Relaxed surfaces of AlNa3F6 (R3)

Miller indices refer to the conventional cell with roughly a = 5.4 Å, c = 13.9 Å. A slab's termination, or an adsorbate's site, needn't be the most stable one. Unless it was free, the lattice is the bulk crystal's, which may come from another functional.

A (0001) slab (3 Al, 18 F and 9 Na atoms), relaxed in r2SCAN with the first 10 atoms held:
30
Lattice="5.4592 0 0 -2.7296 4.7278 0 0 0 27.8422" pbc="T T F"
Na 0 3.152 12.021
F -0.548 1.349 13.156
F 1.835 3.579 13.156
F -1.288 4.528 13.156
Na 2.73 1.576 13.574
Al 0 0 14.248
F 3.968 0.25 15.24
F 0.962 1.166 15.24
F 3.258 3.311 15.24
Na 0 3.152 15.821
Na 0 0 7.727
F 1.993 0.31 8.322
F 4.195 1.571 8.322
F 2.001 2.847 8.322
Na 0 3.152 9.144
Al 2.73 1.576 9.401
F 3.386 0.21 10.416
F 1.219 1.691 10.416
F 3.584 2.827 10.416
Na 0 0 11.364
Na 2.73 1.576 16.777
F -0.799 1.934 17.728
F 1.454 3.068 17.728
F -0.655 4.453 17.728
Na 0 0 18.621
Al 0 3.152 18.847
F 0.635 1.796 19.826
F -1.492 3.279 19.826
F 0.856 4.38 19.826
Na 2.73 1.576 20.287

A (10-11) slab (6 Al, 36 F and 18 Na atoms), relaxed in r2SCAN with the first 22 atoms held:
60
Lattice="5.4592 0 0 0 9.7463 0 0 0 28.2412" pbc="T T F"
Na 0 3.28 11.884
Na 2.73 8.153 11.884
F 3.692 2.094 12.722
F 0.962 6.968 12.722
Na 0 0.386 12.873
Na 2.73 5.259 12.873
F 2.182 0.064 13.223
F 4.912 4.937 13.223
F 1.238 2.391 13.589
F 3.968 7.264 13.589
Al 2.73 1.533 14.146
Al 0 6.406 14.146
F 4.171 0.565 14.689
F 1.442 5.438 14.689
Na 0 3.531 15.129
Na 2.73 8.404 15.129
F 3.258 2.93 15.166
F 0.529 7.803 15.166
F 1.835 0.871 15.586
F 4.565 5.744 15.586
Na 2.73 4.809 16.357
Na 0 9.682 16.357
Na 5.313 6.438 7.742
F 3.474 5.534 8.121
F 0.965 0.605 8.274
Na 2.758 9.061 8.509
F 4.847 8.355 8.586
Na 0.041 2.728 8.72
F 2.081 3.447 8.705
F 4.053 0.974 9.151
F 1.185 5.815 9.219
Al 2.685 4.883 9.599
Al 0.013 9.715 9.652
F 4.185 3.913 10.06
F 1.402 8.693 10.16
F 3.284 6.247 10.649
F 0.57 1.37 10.683
Na 2.739 2.084 10.66
Na 5.427 6.792 10.809
F 4.544 9.048 11.033
F 1.867 4.194 11.09
F 3.491 7.902 17.107
F 4.913 2.016 17.2
Na 5.326 6.643 17.437
F 1.432 3.565 17.565
Na 2.722 1.552 17.785
F 4.499 4.49 17.935
F 1.151 8.648 17.933
F 1.919 6.284 18.404
Al 5.45 3.058 18.591
Al 2.648 7.946 18.727
F 3.394 9.525 19.007
F 0.98 1.717 19.225
Na 2.728 4.345 19.334
F 4.002 2.595 19.513
F 4.096 7.119 19.478
Na 0.039 9.589 19.727
F 0.6 4.151 19.939
Na 0.415 6.241 20.32
F 1.709 7.986 20.285

A (01-15) slab (5 Al, 30 F and 15 Na atoms), relaxed in r2SCAN with the first 19 atoms held:
50
Lattice="5.4592 0 0 2.7296 9.1298 0 0 0 26.7249" pbc="T T F"
Na 2.73 6.424 11.187
Al 2.73 2.909 11.422
F 3.692 4.417 11.688
F 1.238 3.626 12.151
F 7.641 8.571 12.186
Na 5.459 8.978 12.432
Na 5.459 5.474 12.684
F 3.258 2.187 12.993
F 4.171 7.234 12.968
F 7.295 6.416 13.447
Na 5.459 2.343 13.575
Al 2.73 7.959 13.81
F 0.962 0.336 14.076
F 6.698 8.675 14.539
F 4.912 4.491 14.574
Na 2.73 4.898 14.82
Na 2.73 1.393 15.072
F 1.442 3.154 15.356
F 3.258 7.237 15.381
F 4.918 7.748 7.464
Na 2.789 8.239 7.792
Na 2.751 4.682 8.037
F 7.008 6.392 8.082
F 0.458 1.186 8.295
F 4.692 5.361 8.559
Na 2.536 1.119 8.921
Al 5.506 6.949 8.944
F 6.446 8.444 9.403
F 2.198 3.501 9.754
F 4.014 7.595 9.791
Na 5.477 3.896 10.098
Na 5.439 0.428 10.318
F 6.058 6.141 10.504
F 4.143 2.18 10.573
F 1.81 1.376 11.089
Na 5.453 7.197 15.71
F 4.472 2.456 15.994
Al 5.488 3.941 16.239
F 6.546 5.407 16.382
F 4.024 4.766 16.923
F 2.099 0.774 17.098
Na 2.866 6.666 17.55
Na 2.81 3.009 17.62
F 6.067 3.319 17.804
F 4.911 7.494 17.846
F 7.15 8.446 18.18
Na 5.629 1.239 18.511
Al 5.528 9.036 18.461
F 3.528 1.454 19.005
F 4.341 9.116 19.682

A (10-17) slab (6 Al, 36 F and 18 Na atoms), relaxed in r2SCAN with the first 24 atoms held:
60
Lattice="5.4592 0 0 -2.7296 11.9565 0 0 0 26.7522" pbc="T T F"
Na 2.73 0.597 11.437
F -1.491 8.877 11.41
Na 2.73 10.786 11.578
F 4.171 4.127 11.683
F 1.835 5.002 12.049
F 0.529 10.415 12.053
Na 2.73 7.012 12.435
Al 0 8.726 12.422
F 0.962 0.438 12.88
F -0.548 7.06 12.909
F 3.968 1.283 13.233
Na 0 4.959 13.26
Na 2.73 3.192 13.402
F 1.442 8.489 13.506
F 0.529 2.821 13.876
F -0.894 9.364 13.872
Al 0 1.131 14.245
Na 0 11.374 14.259
F 3.692 4.8 14.704
F 2.182 11.422 14.732
F 1.238 5.645 15.057
Na 2.73 9.321 15.084
Na 0 7.554 15.225
F 1.442 0.895 15.33
F -1.796 11.06 7.454
F 4.058 0.262 7.713
Na 2.859 2.021 8.207
F 0.738 1.566 8.408
Na 0.057 10.618 8.411
Al -2.687 11.898 8.717
F 3.722 3.782 9.221
F 2.048 10.245 9.25
F 1.276 4.618 9.588
Na 2.693 8.235 9.703
F -1.313 11.557 9.895
F 4.57 0.655 10.149
Na 0.034 2.717 10.243
F 3.268 6.133 10.295
Al 2.735 4.375 10.567
Na -0.023 5.977 10.637
F 2.185 2.71 10.994
F 0.929 7.971 11.037
F 3.268 7.168 15.582
F 4.594 1.793 15.75
Na 0.035 3.848 15.984
Al 2.761 5.516 16.128
F 2.219 3.843 16.595
F 0.496 11.256 16.555
F -1.626 9.816 16.821
F 0.715 8.729 16.906
Na 2.7 1.513 16.952
F -1.161 5.373 17.095
Na 2.632 11.666 17.129
F 1.944 6.279 17.555
Al -0.137 10.163 17.829
Na -0.049 6.884 18.197
Na 2.589 8.565 18.196
F -0.989 11.604 18.479
F 1.384 10.359 18.719
F -0.766 8.857 18.942
